Relaxed structures from a DFT study of CH adsorbed on Ru(0001) precovered with 3.9 O per nm²

They can include metastable forms and reference structures, such as a clean host or a free molecule. Learned potentials proposed many of the starting structures, and made any amorphous part.

A slab (CHO4Ru64), relaxed in rev-vdW-DF2 with the first 32 atoms held:
70
Lattice="10.8425 0 0 -5.4212 9.3898 0 0 0 22.5" pbc="T T F"
Ru 0 1.565 6
Ru 2.711 1.565 6
Ru 5.421 1.565 6
Ru 8.132 1.565 6
Ru -1.355 3.912 6
Ru 1.355 3.912 6
Ru 4.066 3.912 6
Ru 6.777 3.912 6
Ru -2.711 6.26 6
Ru 0 6.26 6
Ru 2.711 6.26 6
Ru 5.421 6.26 6
Ru -4.066 8.607 6
Ru -1.355 8.607 6
Ru 1.355 8.607 6
Ru 4.066 8.607 6
Ru 1.355 0.783 8.138
Ru 4.066 0.783 8.138
Ru 6.777 0.783 8.138
Ru 9.487 0.783 8.138
Ru 0 3.13 8.138
Ru 2.711 3.13 8.138
Ru 5.421 3.13 8.138
Ru 8.132 3.13 8.138
Ru -1.355 5.477 8.138
Ru 1.355 5.477 8.138
Ru 4.066 5.477 8.138
Ru 6.777 5.477 8.138
Ru -2.711 7.825 8.138
Ru 0 7.825 8.138
Ru 2.711 7.825 8.138
Ru 5.421 7.825 8.138
Ru -4.059 8.607 10.239
Ru 0.022 1.58 10.299
Ru 2.688 1.585 10.299
Ru 5.442 1.57 10.283
Ru 8.114 1.574 10.28
Ru -1.344 3.901 10.253
Ru 1.359 3.889 10.262
Ru 4.069 3.9 10.254
Ru 6.781 3.884 10.29
Ru -2.695 6.278 10.289
Ru -0.006 6.27 10.292
Ru 2.715 6.265 10.296
Ru 5.406 6.281 10.288
Ru -1.347 8.591 10.29
Ru 1.362 8.602 10.252
Ru 4.069 8.594 10.292
Ru 4.068 0.798 12.307
Ru 9.485 0.8 12.307
Ru 6.775 5.48 12.299
Ru 1.355 0.826 12.383
Ru 6.777 0.858 12.397
Ru 0.033 3.08 12.45
Ru 5.508 3.084 12.391
Ru 8.055 3.09 12.39
Ru 1.353 5.508 12.379
Ru -1.388 5.566 12.388
Ru 4.097 5.567 12.39
Ru -2.628 7.791 12.396
Ru -0.06 7.779 12.4
Ru 2.781 7.774 12.4
Ru 5.343 7.796 12.397
Ru 2.684 3.084 12.452
O -4.06 8.597 13.55
O -1.441 3.943 13.563
O 4.167 3.941 13.561
C 1.36 8.608 13.582
O 1.361 4.007 13.661
H 1.36 8.592 14.684

A slab (CHO4Ru64), relaxed in rev-vdW-DF2 with the first 32 atoms held:
70
Lattice="10.8425 0 0 -5.4212 9.3898 0 0 0 22.5" pbc="T T F"
Ru 0 1.565 6
Ru 2.711 1.565 6
Ru 5.421 1.565 6
Ru 8.132 1.565 6
Ru -1.355 3.912 6
Ru 1.355 3.912 6
Ru 4.066 3.912 6
Ru 6.777 3.912 6
Ru -2.711 6.26 6
Ru 0 6.26 6
Ru 2.711 6.26 6
Ru 5.421 6.26 6
Ru -4.066 8.607 6
Ru -1.355 8.607 6
Ru 1.355 8.607 6
Ru 4.066 8.607 6
Ru 1.355 0.783 8.138
Ru 4.066 0.783 8.138
Ru 6.777 0.783 8.138
Ru 9.487 0.783 8.138
Ru 0 3.13 8.138
Ru 2.711 3.13 8.138
Ru 5.421 3.13 8.138
Ru 8.132 3.13 8.138
Ru -1.355 5.477 8.138
Ru 1.355 5.477 8.138
Ru 4.066 5.477 8.138
Ru 6.777 5.477 8.138
Ru -2.711 7.825 8.138
Ru 0 7.825 8.138
Ru 2.711 7.825 8.138
Ru 5.421 7.825 8.138
Ru -0.002 1.563 10.247
Ru 5.426 1.563 10.243
Ru -2.711 6.26 10.241
Ru 2.711 6.263 10.247
Ru 2.724 1.544 10.288
Ru 8.136 1.532 10.286
Ru -1.334 3.927 10.287
Ru 1.333 3.925 10.287
Ru 4.091 3.911 10.287
Ru 6.755 3.925 10.287
Ru -0.002 6.234 10.286
Ru 5.418 6.237 10.289
Ru -4.048 8.621 10.288
Ru -1.378 8.619 10.287
Ru 1.386 8.62 10.286
Ru 4.048 8.618 10.28
Ru 2.712 3.129 12.298
Ru 8.142 3.113 12.3
Ru 0.02 7.825 12.3
Ru 3.999 0.728 12.395
Ru 6.835 0.749 12.387
Ru 1.449 0.758 12.399
Ru 0.002 3.216 12.391
Ru 5.435 3.215 12.395
Ru -1.275 5.431 12.394
Ru 1.281 5.433 12.391
Ru 4.134 5.408 12.399
Ru 6.698 5.444 12.397
Ru 5.458 7.803 12.387
Ru -2.721 7.91 12.397
Ru 9.451 0.801 12.46
Ru 2.677 7.847 12.46
O 5.423 1.564 13.535
O -2.703 6.255 13.533
O 0.094 1.646 13.587
O 2.687 6.137 13.587
C 4.114 8.58 13.645
H 4.191 8.534 14.744

A slab (CHO4Ru64), relaxed in rev-vdW-DF2 with the first 32 atoms held:
70
Lattice="10.8425 0 0 -5.4212 9.3898 0 0 0 22.5" pbc="T T F"
Ru 0 1.565 6
Ru 2.711 1.565 6
Ru 5.421 1.565 6
Ru 8.132 1.565 6
Ru -1.355 3.912 6
Ru 1.355 3.912 6
Ru 4.066 3.912 6
Ru 6.777 3.912 6
Ru -2.711 6.26 6
Ru 0 6.26 6
Ru 2.711 6.26 6
Ru 5.421 6.26 6
Ru -4.066 8.607 6
Ru -1.355 8.607 6
Ru 1.355 8.607 6
Ru 4.066 8.607 6
Ru 1.355 0.783 8.138
Ru 4.066 0.783 8.138
Ru 6.777 0.783 8.138
Ru 9.487 0.783 8.138
Ru 0 3.13 8.138
Ru 2.711 3.13 8.138
Ru 5.421 3.13 8.138
Ru 8.132 3.13 8.138
Ru -1.355 5.477 8.138
Ru 1.355 5.477 8.138
Ru 4.066 5.477 8.138
Ru 6.777 5.477 8.138
Ru -2.711 7.825 8.138
Ru 0 7.825 8.138
Ru 2.711 7.825 8.138
Ru 5.421 7.825 8.138
Ru 0.003 1.56 10.239
Ru -2.703 6.256 10.24
Ru 2.703 1.544 10.292
Ru 8.13 1.537 10.296
Ru 5.438 1.56 10.255
Ru -1.332 3.924 10.296
Ru 1.341 3.909 10.281
Ru 4.082 3.917 10.286
Ru 6.753 3.931 10.287
Ru 5.432 6.244 10.277
Ru -0.003 6.251 10.289
Ru 2.723 6.263 10.265
Ru -4.043 8.617 10.297
Ru -1.374 8.611 10.303
Ru 1.369 8.614 10.257
Ru 4.043 8.611 10.295
Ru 2.708 3.142 12.307
Ru 8.116 3.112 12.302
Ru 5.394 7.815 12.308
Ru 1.43 0.727 12.4
Ru 3.972 0.763 12.393
Ru 6.838 0.782 12.448
Ru 9.456 0.767 12.378
Ru -0.016 3.211 12.396
Ru 5.421 3.217 12.391
Ru -1.27 5.44 12.396
Ru 1.295 5.41 12.39
Ru 4.148 5.432 12.393
Ru 6.708 5.435 12.396
Ru -0.007 7.817 12.376
Ru -2.706 7.91 12.396
Ru 2.728 7.852 12.456
O -2.703 6.262 13.535
O 0.023 1.566 13.553
O 5.34 1.625 13.564
C 2.741 6.149 13.601
O 1.286 8.573 13.676
H 2.675 6.167 14.7
